Relaxed structures: amorphous Si50K30Na11P9 oxide

A learned potential made each cell by melting and quenching, and DFT then relaxed it at 0 K.

A cell of the glass, with its volume free (K12Na5O58P3Si21), relaxed in r2SCAN+rVV10:
99
Lattice="11.5715 0 0 0 11.5715 0 0 0 11.5715" pbc="T T T"
O 11.075 0.09 0.077
O 8.734 4.931 0.117
O 8.532 1.096 0.217
Si 10.002 5.933 0.487
O 3.847 11.092 0.556
Si 9.477 11.483 0.596
O 11.239 5.019 1.017
K 2.478 8.156 1.1
K 4.769 5.234 1.298
K 10.286 2.645 1.476
O 2.24 5.404 1.561
O 9.503 6.857 1.711
K 6.687 2.062 1.783
O 5.172 7.81 1.767
Si 3.781 11.4 2.135
Si 0.808 5.456 2.182
O 9.5 11.447 2.261
O 3.145 1.28 2.518
O 0.386 6.979 2.641
O 10.482 9.087 2.605
O 2.874 10.238 2.848
Si 10.425 7.502 2.942
O 5.239 11.391 2.884
O 4.669 3.455 3.053
Si 5.425 7.779 3.333
Si 9.949 10.374 3.379
O 0.468 4.515 3.47
Si 3.785 2.334 3.666
O 9.439 3.774 3.695
O 6.353 9.079 3.816
Na 8.126 5.626 3.993
O 5.981 6.467 4.047
O 3.858 8.081 4.043
Si 3.156 9.496 4.292
O 11.165 10.934 4.296
Si 10.842 3.884 4.398
O 9.873 7.17 4.38
O 8.771 10.058 4.431
Si 5.197 11.542 4.535
O 2.51 2.808 4.58
K 3.573 5.391 4.749
O 4.652 1.452 4.787
O 11.466 2.39 4.789
Si 7.261 9.727 4.982
O 1.712 9.435 5.085
O 4.144 10.463 5.161
O 6.661 11.295 5.166
Si 1.349 2.086 5.432
Si 0.719 10.701 5.404
O 1.593 0.468 5.476
O 10.863 4.707 5.838
Na 9.494 8.473 6.187
Na 8.106 1.278 6.261
Na 6.159 7.032 6.316
O 7.326 8.943 6.341
K 0.527 7.053 6.445
O 11.553 10.31 6.842
O 8.507 4.469 6.941
O 1.435 2.569 6.966
O 4.098 7.032 7.035
Si 10.105 4.388 7.233
O 2.427 5.158 7.239
O 6.62 2.604 7.41
O 9.436 11.442 7.656
O 10.503 2.906 7.757
Si 7.24 3.966 7.876
P 3.095 6.323 7.927
O 6.252 5.287 8.001
P 10.842 11.119 8.025
Si 0.421 2.395 8.242
O 0.2 0.744 8.258
K 3.842 2.825 8.269
O 10.036 7.989 8.251
O 10.583 5.43 8.379
K 3.828 9.434 8.443
O 2.138 7.279 8.604
K 7.765 9.293 8.93
O 3.964 5.63 9.181
Si 9.925 6.732 9.158
Si 5.534 6.135 9.266
O 10.989 10.285 9.283
O 7.908 3.782 9.408
O 5.722 7.686 9.406
O 8.354 6.372 9.514
K 7.418 1.13 9.558
O 1.021 2.931 9.575
O 3.578 0.293 9.741
Si 7.811 5.093 10.356
K 1.395 5.374 10.351
O 5.702 10.687 10.444
O 6.226 5.371 10.614
O 10.532 6.663 10.703
P 4.655 0.162 10.793
Si 11.06 10.104 10.953
O 5.209 1.485 11.268
K 1.803 1.362 11.397
O 0.609 9.136 11.366
O 9.414 9.994 11.407
Na 5.905 8.689 11.483

A cell of the glass, with its volume free (K13Na5O59P4Si20), relaxed in r2SCAN+rVV10:
101
Lattice="11.732 0 0 0 11.732 0 0 0 11.732" pbc="T T T"
O 5.322 2.648 0.011
O 2.363 0.921 0.054
O 8.035 2.951 0.087
O 3.615 7.785 0.111
Si 6.708 1.893 0.27
O 1.844 5.843 0.639
O 10.788 7.118 0.608
Si 10.293 10.844 0.588
O 6.782 8.05 0.758
O 11.577 0.109 0.911
O 4.426 10.258 0.881
Na 4.262 0.636 1.106
Si 3.764 8.917 1.322
O 6.792 1.206 1.698
O 5.818 5.726 1.748
O 9.558 10.473 1.926
O 2.272 9.012 2.031
Si 6.06 7.231 2.054
K 6.865 10.404 2.145
Si 1.647 5.341 2.213
Si 10.87 6.729 2.176
O 2.315 3.944 2.444
O 11.721 5.362 2.392
O 4.747 8.149 2.419
K 9.252 1.485 2.561
K 5.085 3.492 2.727
O 9.395 6.534 2.739
O 11.651 7.989 2.865
O 2.162 6.621 3.1
Si 1.536 8.142 3.215
O 7.066 7.655 3.282
Na 10.296 9.655 3.834
Si 8.392 6.989 3.966
Na 1.792 2.5 4.064
O 0.175 0.831 4.508
O 7.946 5.507 4.526
O 1.683 8.793 4.637
Na 1.889 10.975 4.711
K 3.969 7.383 4.89
O 6.316 3.329 4.991
K 10.221 4.12 4.981
O 9.118 7.966 4.972
O 3.203 1.183 5.186
O 9.613 1.451 5.37
O 2.888 4.736 5.533
Si 6.906 4.691 5.474
O 0.485 5.697 5.548
P 10.855 0.607 5.579
O 10.565 10.866 5.857
O 5.749 5.722 6.008
P 1.56 4.893 6.186
O 0.924 3.395 6.269
K 11.485 8.005 6.256
Na 4.434 3.29 6.391
P 3.423 0.64 6.59
K 7.918 9.634 6.644
O 7.883 4.365 6.808
O 2.95 10.957 6.784
O 5.859 8.242 6.902
O 11.529 1.135 6.999
K 7.441 1.541 7.024
O 4.792 0.97 7.151
Si 5.569 6.759 7.29
Si 0.948 2.216 7.402
O 2.414 1.561 7.554
O 1.731 5.36 7.689
O 4.005 6.635 7.782
Si 7.752 5.059 8.241
O 6.463 5.992 8.438
Si 3.175 5.436 8.539
O 9.047 6.009 8.512
K 4.182 9.438 8.574
K 10.799 10.69 8.611
O 3.922 4.063 8.698
O 0.524 2.939 8.796
O 8.235 11.173 8.819
O 7.657 3.903 9.385
K 4.299 1.534 9.625
O 9.889 2.712 9.892
O 10.675 7.436 9.855
Si 11.434 2.299 10.035
O 2.777 6.073 10
Si 9.352 6.517 10.027
O 0.156 0.711 10.091
O 5.859 8.198 10.113
Si 7.993 11.345 10.366
Si 8.754 3.65 10.577
O 8.218 7.529 10.596
O 6.904 0.769 10.755
O 9.369 5.14 10.917
K 5.578 5.25 10.944
O 1.205 8.005 10.939
P 6.992 8.429 11.012
O 7.497 9.887 11.084
Si 11.356 8.093 11.199
Si 2.372 6.931 11.306
O 9.34 11.66 11.255
O 10.905 9.617 11.378
O 0.265 2.584 11.546
K 2.808 3.529 11.525
Si 0.815 0.954 11.653

A cell of the glass, with its volume free (K12Na5O58P3Si21), relaxed in r2SCAN+rVV10:
99
Lattice="11.562 0 0 0 11.562 0 0 0 11.562" pbc="T T T"
O 7.519 0.332 0.118
O 4.545 10.624 0.294
O 1.954 9.913 0.356
Si 5.52 4.087 0.595
O 4.941 5.609 0.676
O 8.456 6.087 0.652
O 8.893 9.718 0.937
O 7.097 3.976 1.015
O 10.952 7.978 1.069
Na 10.769 5.719 1.165
Si 3.155 10.422 1.194
K 1.862 7.511 1.327
O 4.688 3.058 1.523
Na 6.014 0.734 1.641
P 8.06 5.084 1.673
Si 9.928 8.861 1.839
K 0.249 2.721 1.945
K 6.522 8.217 1.92
O 2.891 0.29 1.981
O 9.131 4.363 2.431
O 3.635 9.384 2.437
O 7.044 5.798 2.648
O 0.692 5.431 2.922
O 8.96 8.045 3.025
Si 4.292 3.225 3.142
O 10.449 9.876 3.129
O 2.872 3.979 3.181
O 7.329 0.92 3.421
Si 2.774 0.79 3.568
O 4.132 1.72 3.652
O 5.679 10.418 3.688
O 5.488 4.063 3.784
Si 1.991 5.211 3.77
O 3.038 6.515 3.775
Si 4.17 9.884 3.889
O 1.411 1.387 4.059
Si 6.507 5.285 4.131
Si 9.326 9.209 4.144
Na 8.16 2.781 4.182
Si 6.943 11.291 4.35
O 8.089 10.128 4.535
O 3.182 11.02 4.485
K 10.103 5.937 4.565
O 5.63 6.593 4.583
Si 4.114 7.041 4.872
O 4.144 8.656 4.943
O 7.704 4.864 5.015
O 1.698 4.95 5.396
O 9.983 8.625 5.505
K 0.264 10.887 5.538
O 6.508 0.111 5.882
O 4.04 3.07 6.084
O 3.67 6.497 6.334
O 8.225 2.215 6.396
Si 2.154 5.953 6.598
O 1.12 7.193 6.553
K 1.471 2.606 6.732
Si 7.143 1.197 6.946
Na 8.163 4.576 7.059
O 8.787 6.82 7.134
Si 9.478 8.231 7.058
K 3.809 11.006 7.363
P 4.503 2.783 7.463
O 1.535 9.715 7.493
O 5.809 1.911 7.582
O 8.488 9.434 7.578
K 6.177 7.979 7.679
Si 0.887 8.322 7.748
Na 9.931 1.962 7.79
O 10.341 11.385 7.893
O 10.824 8.328 7.987
O 4.986 4.16 8.101
O 2.115 5.253 8.063
O 7.741 0.346 8.221
O 3.485 2.096 8.335
Si 8.955 10.804 8.383
O 11.167 3.36 8.909
O 7.514 4.383 9.12
O 1.422 7.564 9.13
O 4.842 9.702 9.233
Si 5.978 4.529 9.341
Si 1.79 6.032 9.474
O 5.551 6.099 9.717
K 9.377 6.223 9.79
O 8.987 10.396 9.98
O 0.552 5.304 10.217
K 0.166 10.166 10.17
P 0.058 3.717 10.316
O 3.028 6.056 10.519
K 8.396 2.41 10.618
O 5.417 3.601 10.618
Si 5.164 9.524 10.746
K 3.367 1.593 10.819
O 1.212 2.92 10.861
Si 4.533 6.507 10.916
O 6.766 9.401 11.093
O 10.482 3.856 11.311
Si 8.02 10.459 11.314
O 4.614 8.043 11.355
